Relaxed structures: amorphous SiO2/HfO2 with an oxide layer of 75% Ag and 25% Sc

Each slab has the added oxide between SiO2 below and HfO2 above. Learned potentials melted, quenched and relaxed it. DFT then relaxed only its middle, for up to 12 steps.

A slab (Ag6Hf24O102Sc2Si24), relaxed in r2SCAN:
158
Lattice="10.5 0 0 0 10.5 0 0 0 29" pbc="T T F"
O 4.412 6.795 5.492
O 7.144 5.593 5.593
O 6.762 8.245 5.631
O 9.366 8.758 5.64
O 7.743 0.365 5.825
O 1.712 7.989 5.822
O 1.966 5.513 6.028
Si 6.051 6.814 6.007
O 9.973 4.476 6.074
Si 2.872 6.86 6.212
Si 7.913 9.271 6.22
O 7.751 3.126 6.37
Si 8.308 4.665 6.396
O 5.55 1.588 6.501
Si 0.274 8.526 6.46
Si 7.18 1.645 6.701
Si 0.908 4.649 6.933
O 0.64 10.018 6.951
O 3.124 0.401 7.052
O 1.903 3.441 7.456
Si 4.538 0.977 7.619
O 5.881 6.712 7.618
O 10.245 7.582 7.659
O 8.402 5.485 7.794
O 3.268 7.054 7.79
Si 1.796 0.036 7.922
O 7.734 9.245 7.869
O 4.245 4.676 7.994
O 7.498 1.3 8.278
O 0.429 5.288 8.366
Si 4.544 6.226 8.377
Si 9.655 6.299 8.444
Si 3.195 3.532 8.468
O 5.365 10.351 8.47
O 4.045 2.17 8.577
O 1.057 1.199 8.816
Si 6.973 10.341 8.828
O 2.264 9.379 8.967
O 2.419 3.323 9.954
O 4.636 6.476 9.952
O 9.258 6.515 9.969
Si 1.652 1.845 10.235
Ag 8.915 1.786 10.23
O 7.437 10.498 10.354
O 6.463 8.262 10.63
Si 2.493 9.553 10.57
O 2.627 0.692 10.838
O 3.829 8.77 11.017
Si 5.007 7.624 11.091
O 0.375 2.132 11.217
O 1.118 9.041 11.18
O 10.115 4.499 11.517
Si 9.424 5.977 11.517
Si 7.444 9.268 11.479
O 8.997 8.957 11.678
Ag 2.913 4.648 11.884
O 7.995 5.938 12.237
O 0.001 6.956 12.195
Si 0.002 8.579 12.278
Si 0.013 3.24 12.477
O 5.173 6.966 12.499
O 6.727 9.771 12.8
O 5.246 4.349 13.021
O 9.189 2.824 13.333
O 1.316 3.31 13.381
Hf 6.57 5.891 13.624
O 0.355 9.242 13.648
O 3.145 5.544 14.033
Si 4.307 4.347 14.34
Si 6.364 9.283 14.336
O 6.759 7.715 14.498
Ag 2.378 9.528 14.453
Ag 4.447 1.03 14.603
O 4.788 9.453 14.618
O 3.601 2.962 14.737
O 0.538 6.249 14.728
Si 9.325 2.615 15
O 7.878 5.207 15.108
O 10.418 1.434 15.174
Si 2.046 6.002 15.169
O 7.241 10.263 15.301
O 5.338 4.965 15.43
Hf 1.602 2.634 15.481
Ag 9.675 9.591 15.509
O 10.186 3.834 15.667
O 7.936 2.438 15.8
O 2.366 0.839 16.039
Hf 9.535 5.913 16.015
O 2.508 7.359 15.962
Ag 4.793 7.506 16.086
O 2.179 4.697 16.165
O 8.744 7.67 16.493
Sc 6.9 4.39 16.744
Hf 7.216 0.827 17
O 6.147 2.542 17.55
O 1.543 2.65 17.608
O 0.518 6.185 17.61
O 6.041 6.196 17.628
O 0.651 9.521 17.596
O 6.112 9.64 17.65
O 8.584 5.231 17.847
Sc 7.271 7.857 17.804
Hf 1.844 7.866 17.858
Hf 2.013 0.667 18.013
O 8.643 0.222 18.154
Hf 1.945 4.532 18.218
O 3.183 9.277 18.306
O 3.026 6.416 18.632
O 3.746 1.125 18.92
O 3.758 4.068 18.876
Hf 9.918 9.64 19.239
Hf 4.899 9.783 19.248
Hf 5.11 2.604 19.285
Hf 4.884 5.954 19.26
Hf 9.778 6.143 19.27
O 8.649 7.893 19.264
O 0.789 0.598 19.676
O 0.654 4.619 19.71
O 0.695 7.829 19.655
O 5.695 7.87 19.673
O 6.111 0.849 19.781
O 6.094 4.383 19.777
O 4.764 2.616 21.397
O 10.018 2.614 21.373
O 4.763 6.115 21.396
O 10.016 6.113 21.373
O 4.763 9.614 21.397
O 10.016 9.613 21.373
O 2.046 2.607 21.582
O 7.291 2.617 21.581
O 2.045 6.109 21.58
O 7.29 6.114 21.581
O 2.046 9.61 21.583
O 7.288 9.615 21.583
Hf 0.931 0.859 21.861
Hf 6.176 0.866 21.878
Hf 0.931 4.359 21.858
Hf 6.176 4.364 21.879
Hf 0.93 7.86 21.858
Hf 6.176 7.863 21.879
Hf 3.511 2.608 22.98
Hf 8.768 2.614 22.961
Hf 3.51 6.109 22.978
Hf 8.768 6.113 22.961
Hf 3.511 9.608 22.98
Hf 8.767 9.613 22.961
O 10.058 0.863 23.329
O 10.061 4.361 23.329
O 10.06 7.864 23.328
O 2.363 0.858 23.401
O 4.806 0.863 23.353
O 7.62 0.867 23.396
O 2.363 4.359 23.396
O 4.806 4.362 23.355
O 7.621 4.366 23.397
O 2.363 7.858 23.397
O 4.806 7.86 23.354
O 7.621 7.863 23.395

A slab (Ag6Hf24O102Sc2Si24), relaxed in r2SCAN:
158
Lattice="10.5 0 0 0 10.5 0 0 0 29" pbc="T T F"
O 7.545 0.778 5.498
O 10.329 0.141 5.614
O 1.851 8.677 5.726
O 4.796 1.503 5.841
O 2.401 5.958 5.943
O 2.276 0.732 5.992
O 6.737 3.185 6.01
Si 8.825 0.057 6.226
O 4.416 7.71 6.227
O 8.548 8.969 6.221
Si 6.364 1.635 6.255
Si 1.202 10.078 6.319
O 6.147 5.694 6.421
Si 2.773 7.508 6.379
O 2.776 3.269 6.502
Si 3.366 1.736 6.608
Si 2.027 4.667 6.911
O 0.393 4.509 6.958
Si 6.69 4.343 7.122
O 9.346 6.672 7.162
Si 5.548 6.995 7.183
Si 8.456 7.984 7.487
O 8.212 4.478 7.665
O 6.854 7.806 7.695
O 8.913 0.657 7.758
O 6.475 1.238 7.837
Si 9.656 5.201 7.773
O 0.888 9.844 7.909
O 2.497 7.604 7.978
O 3.584 1.217 8.124
O 5.593 3.934 8.264
O 2.55 5.073 8.399
O 4.798 6.534 8.543
Si 7.773 1.135 8.82
O 9.142 8.653 8.791
Si 3.217 6.475 8.889
Si 0.05 9.358 9.212
O 10.115 5.268 9.32
O 7.672 2.608 9.497
Si 3.953 1.306 9.68
Si 6.221 3.389 9.704
O 7.533 0.047 9.989
O 5.127 2.294 10.18
O 4.265 10.315 10.228
O 10.34 0.109 10.293
O 2.625 1.806 10.437
O 0.461 3.199 10.517
O 3.144 6.51 10.492
O 0.571 8.384 10.455
O 6.44 4.605 10.746
Si 10.094 4.549 10.754
Si 1.729 2.726 11.343
O 8.754 4.054 11.444
Si 10.409 9.475 11.515
Si 7.596 10.291 11.592
O 0.331 5.54 11.806
Si 4.479 9.822 11.755
O 8.844 9.225 11.945
Si 3.694 6.789 12.013
O 6.09 9.771 12.029
O 2.437 3.975 12.087
Si 7.355 4.553 12.139
O 3.861 8.398 12.058
O 7.947 1.094 12.421
O 1.223 1.806 12.632
O 5.013 6.085 12.568
O 3.526 0.293 12.713
O 0.933 9.759 12.74
Si 1.521 5.129 12.827
O 2.451 6.413 13.029
O 6.655 3.472 13.096
O 7.93 5.733 13.131
Si 1.99 0.428 13.199
Ag 6.639 7.528 13.399
Hf 7.592 2.051 14.098
O 0.816 4.485 14.154
O 9.031 3.431 14.504
Hf 0.297 2.451 14.657
Ag 4.856 5.486 14.714
Sc 9.234 5.47 14.706
O 7.277 9.238 14.671
O 1.809 0.812 14.752
O 9.364 0.968 15.018
O 6.106 1.633 15.261
O 9.863 7.411 15.394
Ag 5.221 8.599 15.361
O 3.36 7.462 15.571
Ag 2.169 9.236 15.554
Hf 8.914 9.237 15.619
O 0.578 2.606 16.555
O 8.665 5.309 16.691
Ag 2.9 1.383 16.871
O 4.29 4.984 16.872
O 0.096 10.09 16.935
O 4.688 10.346 16.945
Ag 6.379 6.411 16.989
O 8.009 0.01 17.123
Hf 6.253 1.185 17.138
O 1.076 5.371 17.103
Hf 2.919 6.491 17.215
O 8.129 7.997 17.208
O 7.876 2.547 17.337
Hf 9.58 1.489 17.434
Hf 9.979 6.705 17.514
O 1.389 7.808 17.717
O 4.294 7.623 18.241
O 5.369 2.384 18.363
O 2.69 2.908 18.492
Hf 1.077 4.004 18.63
Sc 8.152 4.166 18.592
Hf 4.449 4.06 18.689
Hf 0.84 9.399 18.698
Hf 4.414 9.457 18.704
Hf 8.147 9.276 18.764
O 9.911 2.856 18.857
O 6.293 5.077 19.098
O 9.762 5.423 19.133
O 9.783 8.104 19.075
O 6.294 10.232 19.115
O 2.643 10.305 19.126
O 9.644 0.19 19.178
O 2.749 5.388 19.18
O 0.985 4.123 20.838
O 4.487 4.122 20.835
O 7.989 4.124 20.833
O 0.978 9.374 20.83
O 4.487 9.372 20.83
O 7.998 9.374 20.83
O 0.986 1.401 21.024
O 4.487 1.398 21.026
O 7.989 1.401 21.021
O 0.984 6.649 21.026
O 4.485 6.647 21.027
O 7.986 6.65 21.022
Hf 2.734 0.287 21.313
Hf 6.239 0.285 21.312
Hf 9.737 0.282 21.315
Hf 2.733 5.533 21.32
Hf 6.236 5.534 21.317
Hf 9.734 5.532 21.318
Hf 0.986 2.867 22.42
Hf 4.487 2.869 22.417
Hf 7.989 2.868 22.415
Hf 0.983 8.121 22.414
Hf 4.486 8.12 22.414
Hf 7.988 8.12 22.413
O 2.736 1.721 22.841
O 6.238 1.72 22.84
O 9.736 1.717 22.843
O 2.736 4.163 22.793
O 6.238 4.162 22.788
O 9.732 4.16 22.791
O 2.734 6.973 22.842
O 6.236 6.972 22.84
O 9.733 6.968 22.842
O 2.732 9.413 22.782
O 6.239 9.412 22.782
O 9.737 9.412 22.793

A slab (Ag6Hf24O102Sc2Si24), relaxed in r2SCAN:
158
Lattice="10.5 0 0 0 10.5 0 0 0 29" pbc="T T F"
O 3.939 5.173 5.519
O 6.318 6.711 5.496
O 8.316 8.392 5.675
O 9.181 1.003 5.816
O 1.421 1.264 5.75
O 1.202 4.577 5.815
O 3.978 0.631 5.951
O 8.992 4.563 6.013
O 10.44 6.802 6.022
O 5.67 9.144 5.983
O 0.269 9.429 5.951
O 6.534 1.057 6.175
Si 5.37 5.598 6.188
Si 0.126 0.5 6.334
O 6.305 4.277 6.344
Si 6.825 8.054 6.258
Si 2.709 4.539 6.407
Si 9.786 8.22 6.381
Si 10.389 5.257 6.495
Si 5.329 0.082 6.625
Si 2.78 1.459 6.619
O 3.137 3.019 6.704
Si 7.97 1.132 6.898
Si 7.769 4.099 7.003
O 8.038 2.604 7.533
O 4.993 6.322 7.589
O 2.613 5.385 7.791
O 0.086 0.824 7.946
O 7.034 8.044 7.886
O 9.595 8.329 7.996
O 8.042 10.459 8.01
O 2.591 0.856 8.12
O 10.423 5.112 8.13
O 5.168 0.045 8.248
O 7.86 4.992 8.352
Si 3.793 6.082 8.632
Si 8.206 8.943 8.575
Si 1.27 0.757 9.047
Si 9.235 4.966 9.222
O 3.061 7.374 9.343
O 1.649 9.743 9.61
O 4.303 4.972 9.697
Si 5.77 10.061 9.74
O 7.241 9.213 9.92
O 9.047 6.335 10.093
Si 2.878 8.782 10.149
O 1.2 1.886 10.16
O 4.445 9.254 10.247
O 9.494 3.777 10.284
O 6.029 0.652 10.933
Si 4.277 4.467 11.24
O 3.008 3.417 11.463
Si 1.802 2.337 11.613
O 5.679 3.693 11.612
Si 8.825 6.572 11.702
O 2.404 8.718 11.713
Si 9.672 3.873 11.912
O 9.378 8.077 11.91
Ag 5.887 7.919 12.044
O 4.156 5.799 12.124
O 2.364 0.965 12.306
O 0.489 3.015 12.338
O 9.924 5.448 12.324
O 7.379 6.327 12.308
Si 6.464 0.346 12.508
O 8.267 3.431 12.585
O 0.225 10.131 12.564
O 8.033 10.32 12.562
Si 1.836 9.952 12.674
Si 6.657 3.38 12.879
Si 9.321 9.378 12.878
Ag 1.648 6.353 13.016
O 6.458 1.794 13.286
O 5.484 9.831 13.273
Sc 4.865 5.91 13.988
O 2.282 9.373 14.118
O 6.134 4.243 14.159
O 9.346 8.885 14.423
O 3.138 5.467 14.604
Ag 7.321 8.09 14.684
O 5.23 7.671 14.849
O 4.085 0.882 15.047
Hf 4.162 9.418 15.231
O 0.869 6.896 15.296
O 1.751 3.245 15.357
O 0.543 0.435 15.641
Ag 7.115 1.628 15.581
Hf 0.679 8.898 15.647
Hf 3.606 2.516 15.977
Hf 1.77 5.298 16.076
Ag 6.343 4.542 16.365
Hf 0.422 2.143 16.501
O 2.622 8.803 16.608
O 8.875 2.081 16.849
O 3.581 4.455 16.936
O 5.339 2.326 17.029
O 0.176 4.354 17.107
Ag 7.438 9.407 17.115
O 5.017 9.451 17.111
O 9.947 8.751 17.208
O 2.56 1.731 17.431
O 1.94 6.092 18.065
O 5.837 5.414 18.303
Hf 3.589 8.958 18.427
O 0.302 1.712 18.484
O 7.125 0.548 18.599
Hf 8.73 1.772 18.81
Hf 3.772 5.156 18.753
Hf 5.548 1.687 18.877
Hf 0.402 5.055 18.972
O 1.765 9.77 18.994
Hf 0.007 8.854 19.067
O 7.065 3.007 19.219
Hf 2.071 1.726 19.354
O 1.899 3.744 19.418
O 3.995 7.165 19.415
O 4.08 0.273 19.488
Sc 7.191 4.871 19.539
O 9.859 6.879 19.52
O 4.347 3.327 19.598
O 9.377 3.746 19.576
O 9.45 10.409 19.617
O 0.459 1.73 21.202
O 5.709 1.73 21.204
O 0.459 5.239 21.2
O 5.709 5.235 21.203
O 0.461 8.737 21.201
O 5.71 8.736 21.203
O 3.182 1.74 21.397
O 8.431 1.741 21.397
O 3.182 5.239 21.398
O 8.431 5.24 21.396
O 3.182 8.739 21.396
O 8.433 8.738 21.397
Hf 4.296 3.49 21.69
Hf 9.545 3.491 21.686
Hf 4.297 6.99 21.687
Hf 9.547 6.989 21.684
Hf 4.298 10.489 21.686
Hf 9.547 10.489 21.684
Hf 1.711 1.736 22.786
Hf 6.962 1.737 22.788
Hf 1.71 5.238 22.786
Hf 6.962 5.238 22.788
Hf 1.711 8.738 22.786
Hf 6.963 8.738 22.787
O 0.419 3.49 23.155
O 2.859 3.488 23.214
O 5.669 3.488 23.161
O 8.11 3.49 23.213
O 0.418 6.991 23.158
O 2.859 6.988 23.211
O 5.669 6.992 23.159
O 8.111 6.987 23.212
O 0.418 10.489 23.158
O 2.859 10.489 23.21
O 5.669 10.49 23.159
O 8.11 10.488 23.21

A slab (Ag6Hf24O102Sc2Si24), relaxed in r2SCAN:
158
Lattice="10.5 0 0 0 10.5 0 0 0 29" pbc="T T F"
O 1.486 5.811 5.486
O 2.027 2.975 5.742
O 1.448 0.438 5.78
O 0.643 8.482 5.843
O 9.312 0.175 6.161
O 3.98 1.221 6.158
O 10.128 4.132 6.239
Si 1.259 4.335 6.2
O 6.756 0.891 6.323
Si 1.515 7.2 6.395
O 5.111 9.277 6.404
Si 0.287 9.986 6.402
Si 2.407 1.551 6.476
O 3.102 7.544 6.609
Si 5.26 0.381 6.728
Si 8.188 0.898 7.135
Si 4.492 8.036 7.287
O 7.865 5.227 7.416
O 8.543 2.497 7.462
Si 9.067 4.085 7.495
O 5.612 6.841 7.483
O 1.867 4.511 7.703
O 0.76 6.857 7.802
O 0.387 9.993 8.025
O 2.063 1.444 8.106
O 5.217 0.581 8.329
Si 6.961 6.324 8.281
O 8.077 10.421 8.48
Si 0.943 5.465 8.623
O 10.018 4.666 8.746
O 7.754 7.709 8.714
O 4.125 8.691 8.744
Si 0.948 0.635 9.027
O 10.264 1.675 9.416
Si 7.691 9.152 9.393
Si 4.861 9.972 9.437
O 6.522 5.336 9.55
O 6.231 9.359 10.043
O 8.238 3.34 10.078
O 1.516 5.827 10.107
O 1.595 0.113 10.398
O 5.713 2.78 10.423
Si 6.814 4.005 10.492
O 4.27 0.408 10.624
Si 9.359 2.295 10.61
O 8.726 9.029 10.597
O 8.503 1.095 11.297
O 1.603 8.237 11.299
Si 4.941 1.696 11.392
Si 1.749 6.629 11.518
O 10.352 2.989 11.672
Si 1.324 9.754 11.748
Si 8.816 10.089 11.799
O 6.881 4.519 12.031
O 3.794 2.538 12.143
Ag 5.013 5.53 12.217
O 3.174 6.427 12.211
O 10.32 9.956 12.235
O 5.949 1.067 12.495
O 0.618 6.191 12.611
O 7.772 9.685 12.965
O 2.073 10.279 13.11
Si 0.141 2.947 13.276
Ag 7.48 6.08 13.521
Si 6.666 0.167 13.646
O 1.716 3.105 13.556
Si 3.303 2.839 13.667
Ag 7.487 3.168 13.75
O 9.925 1.709 13.936
O 9.957 4.283 13.943
Ag 3.213 7.641 14.008
Si 0.133 5.751 14.089
O 4.047 4.19 14.226
O 9.37 6.699 14.535
O 5.578 9.819 14.511
O 7.353 1.168 14.711
O 3.678 1.657 14.672
O 0.04 9.442 14.734
Si 1.538 10.156 14.681
Ag 5.86 7.809 15.081
O 1.243 5.848 15.272
O 2.661 9.211 15.393
Sc 9.355 0.685 15.537
O 6.331 5.85 15.728
O 1.196 0.725 15.868
Sc 4.992 0.825 15.862
Hf 4.928 4.463 15.988
Hf 9.646 8.079 15.962
O 5.8 2.739 16.207
O 8.302 9.545 16.209
O 0.781 7.921 17.042
O 3.264 4.533 17.19
Hf 1.851 6.141 17.194
Ag 1.813 2.416 17.302
O 3.654 0.464 17.376
O 8.84 1.387 17.359
O 8.409 4.125 17.464
O 8.479 7.448 17.456
O 3.235 7.65 17.524
Hf 2.155 9.514 17.482
O 6.269 0.511 17.573
Hf 7.348 5.866 17.821
Hf 7.137 2.474 17.857
O 5.748 4.595 18.029
Hf 7.237 9.177 18.049
O 6.025 7.42 18.133
O 0.568 5.364 18.376
O 0.613 10.246 18.402
Hf 9.763 0.889 19.147
O 0.331 2.585 19.081
Hf 4.611 0.661 19.168
O 5.598 2.422 19.215
Hf 4.159 4.022 19.179
Hf 9.675 4.189 19.153
Hf 4.355 7.791 19.203
O 5.633 9.442 19.433
O 3.076 9.435 19.468
O 8.373 9.75 19.48
O 3.123 2.376 19.567
O 8.257 2.5 19.616
O 8.164 5.68 19.602
O 3.401 5.925 19.576
O 9.52 0.705 21.248
O 4.273 0.695 21.26
O 4.277 4.197 21.258
O 9.522 4.202 21.252
O 4.277 7.69 21.263
O 9.524 7.699 21.253
O 1.746 0.69 21.444
O 1.747 4.19 21.446
O 6.993 0.705 21.452
O 6.995 4.207 21.457
O 1.751 7.689 21.451
O 6.995 7.702 21.455
Hf 2.863 2.442 21.737
Hf 8.108 2.454 21.737
Hf 2.865 5.938 21.741
Hf 8.11 5.953 21.741
Hf 2.863 9.441 21.742
Hf 8.108 9.454 21.735
Hf 0.273 0.692 22.832
Hf 5.524 0.7 22.846
Hf 0.274 4.19 22.835
Hf 5.524 4.2 22.848
Hf 0.275 7.691 22.836
Hf 5.526 7.697 22.85
O 4.23 2.449 23.215
O 9.481 2.45 23.208
O 4.227 5.942 23.223
O 9.479 5.948 23.214
O 4.227 9.447 23.221
O 9.477 9.454 23.206
O 1.422 2.439 23.259
O 6.673 2.451 23.267
O 1.419 5.937 23.26
O 6.672 5.954 23.273
O 1.418 9.44 23.259
O 6.67 9.451 23.265

A slab (Ag6Hf24O102Sc2Si24), relaxed in r2SCAN:
158
Lattice="10.5 0 0 0 10.5 0 0 0 29" pbc="T T F"
O 3.78 10.468 5.483
O 1.109 0.936 5.562
O 6.567 9.819 5.742
O 9.047 0.356 5.772
O 8.426 7.992 5.9
Si 2.573 0.771 6.243
Si 8.095 9.594 6.274
Si 10.237 1.318 6.397
O 10.096 2.97 6.407
O 6.473 6.124 6.399
Si 5.128 10.182 6.407
O 3.135 2.263 6.581
O 8.878 5.301 6.646
Si 7.968 6.648 6.756
O 5.051 3.951 6.926
O 5.435 1.147 7.089
O 4.681 8.892 7.292
Si 4.541 2.48 7.377
Si 9.962 4.317 7.369
Si 5.628 5.337 7.55
O 0.673 5.413 7.649
O 2.347 10.496 7.678
O 8.275 9.634 7.887
O 10.433 0.871 7.951
O 2.32 7.533 8.067
O 4.578 6.407 8.157
O 7.896 7.128 8.325
Si 3.906 7.888 8.306
Si 0.96 6.769 8.543
O 10.276 7.886 8.53
O 6.603 4.826 8.748
Si 1.273 0.52 8.783
O 9.624 3.639 8.816
Si 8.754 8.41 8.839
O 4.354 2.448 8.984
O 1.415 1.83 9.823
O 4.183 8.305 9.84
O 1.288 6.305 10.064
O 1.742 10.067 10.097
O 2.835 4.147 10.218
Si 6.442 4.957 10.346
Si 3.998 3.055 10.406
Si 9.288 3.791 10.399
O 8.758 8.858 10.377
O 7.999 4.777 10.763
O 5.43 3.741 10.931
O 5.679 6.291 10.861
Si 2.113 0.908 11.033
Si 1.628 4.981 10.953
O 8.835 2.396 11.086
O 0.182 4.249 11.067
Si 5.102 7.822 11.08
O 6.388 8.763 11.174
O 3.516 1.754 11.3
Si 7.903 8.578 11.75
O 2.171 5.312 12.396
O 8.254 7.159 12.36
O 4.282 8.03 12.471
O 1.728 0.489 12.561
Si 8.807 2.416 12.732
Ag 2.21 7.549 12.819
O 8.041 9.722 12.894
O 9.845 1.262 13.15
Ag 6.152 3.835 13.165
O 7.388 1.752 13.275
O 9.001 3.89 13.283
Sc 9.032 5.928 13.719
Si 0.641 0.609 13.788
Ag 5.694 6.683 13.796
O 0.388 7.102 13.827
Si 7.253 0.218 13.898
Ag 3.208 4.559 13.962
O 5.666 10.434 13.992
Sc 4.041 9.307 14.296
O 0.349 9.7 14.5
Ag 4.643 1.96 14.7
O 7.399 5.672 14.674
O 1.163 1.734 14.835
Si 0.3 8.131 15.071
O 4.149 7.695 15.332
O 7.907 0.154 15.393
O 3.353 0.122 15.629
Ag 5.854 4.65 15.613
O 3.897 3.783 15.729
O 9.346 7.633 15.675
Si 0.677 2.397 16.21
O 10.186 3.64 16.202
O 1.504 8.066 16.168
Hf 3.228 7.359 17.06
Hf 8.52 0.448 17.222
O 10.351 1.386 17.228
O 2.028 2.45 17.193
O 7.709 2.314 17.438
O 2.241 5.575 17.353
O 7.566 5.637 17.442
Hf 3.548 0.519 17.532
O 4.723 5.783 17.526
O 4.748 2.159 17.579
Hf 8.856 7.29 17.617
Hf 3.513 4.014 17.739
Hf 8.755 4.042 17.75
O 10.074 5.708 17.747
O 4.284 9.128 17.684
O 9.592 9.251 17.688
O 7.058 0.167 18.573
O 7.135 7.74 18.637
O 1.948 0.268 18.73
O 1.96 7.667 18.838
Hf 6.191 2.197 18.992
Hf 1.069 5.794 19.017
Hf 6.098 5.759 18.982
Hf 0.848 2.115 19.087
Hf 5.734 9.125 19.104
Hf 0.591 9.226 19.069
O 2.018 3.895 19.26
O 7.236 3.969 19.254
O 9.934 3.612 19.363
O 4.765 3.947 19.436
O 4.724 0.476 19.523
O 9.969 7.45 19.507
O 10.027 0.505 19.592
O 4.799 7.354 19.612
O 0.666 2.167 21.154
O 5.92 2.167 21.16
O 0.67 5.663 21.152
O 5.919 5.668 21.16
O 0.669 9.164 21.154
O 5.922 9.164 21.158
O 8.64 2.168 21.348
O 8.642 5.67 21.347
O 8.644 9.168 21.348
O 3.394 2.169 21.356
O 3.392 5.67 21.354
O 3.392 9.171 21.356
Hf 4.508 0.419 21.647
Hf 9.757 0.419 21.636
Hf 4.508 3.921 21.645
Hf 9.756 3.919 21.634
Hf 4.506 7.421 21.646
Hf 9.758 7.419 21.635
Hf 1.921 2.168 22.74
Hf 7.174 2.166 22.742
Hf 1.92 5.666 22.74
Hf 7.175 5.669 22.741
Hf 1.919 9.167 22.742
Hf 7.176 9.165 22.742
O 0.628 0.418 23.109
O 5.882 0.417 23.117
O 0.627 3.919 23.108
O 5.88 3.921 23.117
O 0.626 7.418 23.109
O 5.88 7.423 23.116
O 3.067 0.419 23.171
O 8.323 0.417 23.163
O 3.068 3.919 23.168
O 8.321 3.919 23.16
O 3.066 7.419 23.169
O 8.323 7.417 23.165

A slab (Ag6Hf24O102Sc2Si24), relaxed in r2SCAN:
158
Lattice="10.5 0 0 0 10.5 0 0 0 29" pbc="T T F"
O 0.8 4.905 5.421
O 2.121 7.28 5.405
O 3.674 9.359 5.71
O 4.831 1.484 5.814
O 0.813 2.128 5.766
O 10.127 7.461 5.776
O 3.021 3.514 5.882
Si 0.868 6.426 5.988
O 6.137 9.443 6.045
Si 1.425 3.586 6.169
O 0.05 10.174 6.179
Si 4.831 10.38 6.288
Si 3.241 7.932 6.377
Si 4.372 2.923 6.57
O 5.405 4.219 6.555
O 4.287 6.705 6.561
Si 9.913 8.779 6.729
O 6.742 6.724 6.797
Si 0.687 0.964 6.916
Si 6.857 8.357 7.041
O 8.355 8.876 6.959
Si 5.452 5.758 7.168
O 1.055 6.288 7.607
O 2.126 0.716 7.659
O 1.073 3.748 7.745
O 2.691 8.242 7.894
O 4.603 10.493 7.881
O 10.264 1.556 8.14
O 4.023 2.496 8.113
O 0.096 8.623 8.192
Si 3.498 0.993 8.511
Si 1.317 7.613 8.497
O 6.269 8.581 8.527
O 5.309 5.519 8.775
Si 0.381 2.865 8.899
O 9.79 3.663 9.784
O 1.532 2.462 9.94
O 3.482 0.835 10.108
O 1.318 7.18 10.067
Si 6.815 8.489 10.06
Si 5.123 6.079 10.249
O 8.384 8.701 10.209
Ag 8.619 0.298 10.51
O 3.837 7.03 10.484
O 6.385 7.003 10.643
Si 2.374 1.643 11.036
O 7.948 2.239 11.021
Ag 5.761 2.251 11.02
O 5.999 9.625 10.962
O 4.852 4.696 11.062
Si 8.942 3.502 11.191
Si 2.411 6.785 11.212
Ag 9.138 6.884 11.375
O 8.228 4.879 11.595
O 2.405 5.249 11.771
O 1.514 0.61 11.859
O 3.274 2.72 11.874
Si 3.677 4.277 12.175
O 9.964 3.147 12.472
O 2.18 7.762 12.473
Si 5.815 9.54 12.566
O 4.351 9.077 12.921
Ag 6.57 4.602 12.951
O 6.931 8.492 13.139
O 9.662 8.791 13.08
O 6.059 0.512 13.303
Sc 0.667 10.18 13.34
O 4.408 4.389 13.575
Si 3.116 8.366 13.692
Si 9.678 2.583 13.944
Si 8.323 8.763 13.929
O 7.967 2.272 14.122
O 10.454 1.253 14.286
O 2.171 9.482 14.379
Si 7.093 0.919 14.484
O 8.107 10.202 14.672
O 3.621 7.324 14.792
Ag 5.228 5.882 15.133
O 9.647 3.607 15.231
O 8.355 7.767 15.234
O 6.636 1.358 15.989
Hf 8.026 3.104 16.234
O 6.78 4.632 16.256
Ag 2.552 8.322 16.454
O 10.043 9.415 16.602
Si 8.83 8.376 16.652
O 8.986 7.051 17.631
O 8.584 1.585 17.693
O 7.775 9.175 17.658
O 1.495 1.5 17.9
O 4.839 6.689 17.93
Hf 6.497 0.372 18.045
O 4.837 1.506 17.975
O 8.583 4.242 17.985
O 1.43 6.746 18.002
O 4.938 9.511 18.001
Hf 10.434 0.296 18.084
O 4.752 4.206 18.063
O 1.421 4.29 18.076
Hf 6.417 5.362 18.134
O 1.617 9.508 18.111
Sc 3.22 0.312 18.44
Hf 3.135 5.539 18.429
Hf 10.286 5.558 18.428
Hf 1.449 2.828 19.498
Hf 4.899 2.812 19.527
Hf 8.512 2.819 19.526
O 6.814 6.941 19.456
Hf 4.971 8.157 19.464
Hf 8.387 8.172 19.533
O 6.759 1.714 19.567
Hf 1.472 8.138 19.554
O 10.197 1.707 19.701
O 10.081 9.535 19.743
O 3.197 6.98 19.819
O 3.16 1.754 19.87
O 6.668 4.234 19.869
O 10.158 6.957 19.873
O 10.169 4.248 19.999
O 3.156 4.276 20.007
O 3.25 9.466 20.029
O 6.726 9.511 19.953
O 1.436 3.113 21.627
O 4.934 3.115 21.628
O 8.435 3.109 21.63
O 1.436 8.361 21.642
O 4.934 8.362 21.643
O 8.435 8.358 21.641
O 1.436 0.387 21.83
O 4.939 0.387 21.832
O 8.436 0.382 21.835
O 1.435 5.639 21.827
O 4.941 5.639 21.832
O 8.438 5.637 21.828
Hf 3.187 4.527 22.112
Hf 6.688 4.525 22.116
Hf 10.186 4.525 22.112
Hf 3.186 9.774 22.126
Hf 6.685 9.773 22.128
Hf 10.187 9.773 22.126
Hf 1.437 1.863 23.212
Hf 4.937 1.863 23.213
Hf 8.437 1.858 23.214
Hf 1.437 7.106 23.222
Hf 4.938 7.108 23.223
Hf 8.438 7.105 23.222
O 3.187 0.716 23.643
O 6.687 0.714 23.648
O 10.187 0.715 23.644
O 3.183 3.155 23.583
O 6.682 3.152 23.585
O 10.189 3.154 23.583
O 3.186 5.96 23.642
O 6.692 5.959 23.646
O 10.186 5.959 23.643
O 3.185 8.4 23.598
O 6.682 8.399 23.599
O 10.187 8.4 23.598
